Relaxed crystal structures

La4PSe3 (I4/mmm), relaxed in r2SCAN+rVV10:
{"group": "I4/mmm", "cell": {"a": 6.068, "c": 12.141}, "sites": [["La", "4c", 0, 0.5, 0], ["La", "4e", 0, 0, 0.2411], ["P", "2a", 0, 0, 0], ["Se", "2b", 0, 0, 0.5], ["Se", "4d", 0, 0.5, 0.25]]}

La2PSe (R-3m), relaxed in r2SCAN+rVV10:
{"group": "R-3m", "cell": {"a": 4.269, "c": 21.188}, "sites": [["La", "6c", 0, 0, 0.2553], ["P", "3a", 0, 0, 0], ["Se", "3b", 0, 0, 0.5]]}

La4P3Se (Pm-3m), relaxed in r2SCAN+rVV10:
{"group": "Pm-3m", "cell": {"a": 6.049}, "sites": [["La", "1b", 0.5, 0.5, 0.5], ["La", "3d", 0.5, 0, 0], ["Se", "1a", 0, 0, 0], ["P", "3c", 0, 0.5, 0.5]]}

LaSe2 (P4/nmm), relaxed in r2SCAN+rVV10:
{"group": "P4/nmm", "origin": 2, "cell": {"a": 4.218, "c": 8.618}, "sites": [["La", "2c", 0.25, 0.25, 0.2753], ["Se", "2c", 0.25, 0.25, 0.6348], ["Se", "2a", 0.75, 0.25, 0]]}

La4PSe3 (Pm-3m), relaxed in r2SCAN+rVV10:
{"group": "Pm-3m", "cell": {"a": 6.067}, "sites": [["La", "1b", 0.5, 0.5, 0.5], ["La", "3d", 0.5, 0, 0], ["P", "1a", 0, 0, 0], ["Se", "3c", 0, 0.5, 0.5]]}

La2P (R-3m), relaxed in r2SCAN+rVV10:
{"group": "R-3m", "cell": {"a": 4.135, "c": 20.744}, "sites": [["La", "6c", 0, 0, 0.2533], ["P", "3a", 0, 0, 0]]}
